Relaxed structures: Cs2PdS2

The amount of Pt in Cs2PdS2 was varied, by putting it in place of one Pd atom in cells of 30 and 20 atoms. In each cell the atoms and the lattice relaxed.

Cs2PdS2 (Cmc21), relaxed in r2SCAN+SOC:
{"group": "Cmc2_1", "cell": {"a": 3.715, "b": 12.713, "c": 12.829}, "sites": [["Cs", "4a", 0, 0.0807, 0.0003], ["Cs", "4a", 0, 0.3316, 0.7976], ["Pd", "4a", 0, 0.3725, 0.1356], ["S", "4a", 0, 0.0586, 0.7331], ["S", "4a", 0, 0.1955, 0.5381]]}

Pt substituting for Pd in Cs2PdS2 (Cmc21), 16.7% Pt, relaxed in HSE06:
30
Lattice="5.5622 -6.3532 -0.0021 -5.5622 -6.3532 -0.0021 0 -0.0043 -12.8564" pbc="T T T"
Cs 0 -8.483 -10.264
Cs -1.854 -2.129 -10.262
Cs 1.854 -2.125 -10.267
S 0 -11.96 -9.417
S -1.854 -5.607 -9.415
S 1.854 -5.605 -9.417
Pd -3.708 -4.738 -8.173
Pd 0 -4.737 -8.175
Pd 3.708 -4.737 -8.175
S 0 -10.234 -6.931
S -1.854 -3.881 -6.928
S 1.854 -3.88 -6.931
Cs -1.854 -7.395 -6.431
Cs 1.854 -7.394 -6.43
Cs 0 -1.042 -6.429
Cs -1.858 -10.574 -3.83
Cs 1.854 -10.587 -3.835
Cs 0.003 -4.221 -3.828
S -1.862 -7.109 -2.985
S 1.854 -7.108 -2.988
S 0.008 -0.756 -2.982
Pt -3.708 -7.972 -1.741
Pd -0.004 -7.972 -1.747
Pd 3.712 -7.972 -1.747
S -1.857 -8.827 -0.504
S 1.854 -8.824 -0.504
S 0.003 -2.474 -0.501
Cs 0.004 -11.675 -0.003
Cs -1.858 -5.322 -0.001
Cs 1.854 -5.307 -0.008

Pt substituting for Pd in Cs2PdS2 (Cmc21), 16.7% Pt, relaxed in PBEsol:
30
Lattice="5.5375 -6.2305 -0.0017 -5.5375 -6.2305 -0.0017 0 -0.0035 -12.585" pbc="T T T"
Cs -3.692 -8.305 -10.049
Cs 0.001 -8.308 -10.041
Cs 3.691 -8.308 -10.041
S 0 -11.725 -9.229
S -1.846 -5.495 -9.228
S 1.846 -5.493 -9.23
Pd -3.692 -4.647 -7.996
Pd 0 -4.647 -7.998
Pd 3.692 -4.647 -7.998
S 0 -10.038 -6.771
S -1.846 -3.807 -6.769
S 1.846 -3.807 -6.771
Cs -1.846 -7.265 -6.309
Cs 1.846 -7.263 -6.305
Cs 0 -1.034 -6.307
Cs -1.849 -10.379 -3.745
Cs -3.692 -4.16 -3.746
Cs 0.004 -4.149 -3.744
S -1.85 -6.972 -2.934
S 1.846 -6.974 -2.934
S 0.004 -0.741 -2.932
Pt -3.692 -7.818 -1.698
Pd -0.004 -7.817 -1.704
Pd 3.695 -7.817 -1.704
S -1.845 -8.657 -0.475
S 1.846 -8.65 -0.479
S -0.001 -2.427 -0.473
Cs 0.005 -11.438 -0.013
Cs -1.851 -5.207 -0.011
Cs 1.846 -5.191 -0.019

Pt substituting for Pd in Cs2PdS2 (Cmc21), 16.7% Pt, relaxed in r2SCAN:
30
Lattice="5.5693 -6.356 -0.003 -5.5693 -6.356 -0.003 0 -0.0061 -12.8298" pbc="T T T"
Cs 0 -8.501 -10.235
Cs -1.856 -2.145 -10.232
Cs 1.856 -2.141 -10.239
S 0 -11.97 -9.411
S -1.857 -5.614 -9.408
S 1.856 -5.611 -9.412
Pd -3.713 -4.738 -8.157
Pd 0 -4.737 -8.159
Pd 3.713 -4.737 -8.159
S 0 -10.23 -6.908
S -1.856 -3.874 -6.905
S 1.856 -3.873 -6.908
Cs -1.856 -7.385 -6.423
Cs 1.856 -7.384 -6.425
Cs 0 -1.029 -6.42
Cs -1.859 -10.568 -3.816
Cs 1.856 -10.577 -3.818
Cs 0.003 -4.212 -3.813
S -1.866 -7.11 -2.99
S 1.856 -7.109 -2.996
S 0.01 -0.754 -2.987
Pt -3.713 -7.981 -1.737
Pd -0.005 -7.98 -1.745
Pd 3.718 -7.98 -1.745
S -1.86 -8.84 -0.494
S 1.856 -8.837 -0.495
S 0.003 -2.484 -0.491
Cs 0.003 -11.692 -0.009
Cs -1.86 -5.336 -0.006
Cs 1.856 -5.323 -0.017

Pt substituting for Pd in Cs2PdS2 (Cmc21), 16.7% Pt, relaxed in r2SCAN+SOC:
30
Lattice="5.5679 -6.3568 -0.0031 -5.5679 -6.3568 -0.0031 0 -0.0063 -12.8319" pbc="T T T"
Cs 0 -8.502 -10.237
Cs -1.856 -2.145 -10.234
Cs 1.856 -2.141 -10.24
S 0 -11.972 -9.413
S -1.856 -5.615 -9.41
S 1.856 -5.612 -9.414
Pd -3.712 -4.739 -8.158
Pd 0 -4.738 -8.16
Pd 3.712 -4.738 -8.16
S 0 -10.232 -6.909
S -1.856 -3.875 -6.906
S 1.856 -3.873 -6.908
Cs -1.856 -7.386 -6.425
Cs 1.856 -7.385 -6.426
Cs 0 -1.03 -6.422
Cs -1.859 -10.57 -3.817
Cs 1.856 -10.579 -3.82
Cs 0.003 -4.214 -3.814
S -1.866 -7.11 -2.991
S 1.856 -7.11 -2.997
S 0.01 -0.753 -2.988
Pt -3.712 -7.981 -1.738
Pd -0.005 -7.98 -1.745
Pd 3.717 -7.98 -1.745
S -1.86 -8.841 -0.493
S 1.856 -8.838 -0.495
S 0.004 -2.484 -0.49
Cs 0.003 -11.693 -0.009
Cs -1.859 -5.337 -0.006
Cs 1.856 -5.324 -0.016

Pt substituting for Pd in Cs2PdS2 (Cmc21), 25% Pt, relaxed in HSE06:
20
Lattice="1.8568 6.3545 0.0033 -7.4133 -0.0041 -0.0001 3.7069 0.0086 12.8587" pbc="T T T"
Cs -3.694 1.029 0.005
Cs -3.704 4.227 2.604
Cs 0.003 4.233 2.589
S -3.71 0.75 3.444
S -0.004 0.754 3.441
Pd -5.564 1.619 4.685
Pd -1.857 1.621 4.685
S -3.711 2.476 5.931
S -0.004 2.48 5.93
Cs -1.861 5.316 6.43
Cs 1.846 5.32 6.432
Cs -1.856 2.134 9.03
Cs 1.858 2.138 9.039
S -1.852 5.596 9.877
S 1.867 5.605 9.881
Pd 0.008 4.739 11.116
Pt 3.714 4.742 11.122
S -1.847 3.885 12.358
S 1.863 3.89 12.361
Cs 3.715 1.047 12.849

Pt substituting for Pd in Cs2PdS2 (Cmc21), 25% Pt, relaxed in PBEsol:
20
Lattice="1.847 6.2318 0.0027 -7.3799 -0.0023 -0.0008 3.6913 0.0063 12.5816" pbc="T T T"
Cs 0.003 4.162 2.536
Cs -3.688 4.157 2.554
S -3.69 0.74 3.358
S 0 0.746 3.354
Pd -5.535 1.588 4.588
Pd -1.845 1.589 4.589
S -3.691 2.425 5.818
S 0 2.43 5.816
Cs -1.848 5.201 6.278
Cs 1.843 5.205 6.278
Cs -1.847 2.083 8.838
Cs 1.849 2.084 8.848
S -1.844 5.488 9.649
S 1.852 5.493 9.652
Pd 0.004 4.648 10.88
Pt 3.694 4.649 10.888
S -1.838 3.81 12.109
S 1.846 3.812 12.112
Cs 0.007 1.025 12.575
Cs 3.693 1.038 12.56

Pt substituting for Pd in Cs2PdS2 (Cmc21), 25% Pt, relaxed in r2SCAN:
20
Lattice="1.8602 6.358 0.0045 -7.4228 -0.0053 0.0009 3.7098 0.0123 12.83" pbc="T T T"
Cs -3.708 4.216 2.607
Cs 0.004 4.223 2.592
S -3.716 0.748 3.425
S -0.005 0.754 3.421
Pd -5.572 1.623 4.676
Pd -1.86 1.626 4.675
S -3.717 2.486 5.93
S -0.005 2.492 5.927
Cs -1.864 5.333 6.412
Cs 1.848 5.338 6.413
Cs -1.859 2.146 9.018
Cs 1.858 2.154 9.028
S -1.857 5.604 9.845
S 1.87 5.613 9.849
Pd 0.007 4.741 11.092
Pt 3.719 4.743 11.099
S -1.85 3.881 12.342
S 1.865 3.887 12.345
Cs 0.014 1.029 12.83
Cs 3.72 1.039 12.814

Pt substituting for Pd in Cs2PdS2 (Cmc21), 25% Pt, relaxed in r2SCAN+SOC:
20
Lattice="1.8601 6.3592 0.0048 -7.4199 -0.0061 -0.0001 3.7102 0.0126 12.8332" pbc="T T T"
Cs -3.694 1.017 0
Cs -3.706 4.216 2.607
Cs 0.006 4.224 2.593
S -3.714 0.747 3.425
S -0.004 0.754 3.421
Pd -5.57 1.623 4.676
Pd -1.86 1.626 4.676
S -3.716 2.486 5.931
S -0.005 2.493 5.929
Cs -1.865 5.334 6.413
Cs 1.846 5.34 6.415
Cs -1.857 2.145 9.019
Cs 1.859 2.155 9.029
S -1.854 5.605 9.845
S 1.873 5.615 9.85
Pd 0.01 4.742 11.095
Pt 3.72 4.744 11.102
S -1.846 3.881 12.345
S 1.868 3.888 12.349
Cs 3.722 1.039 12.817
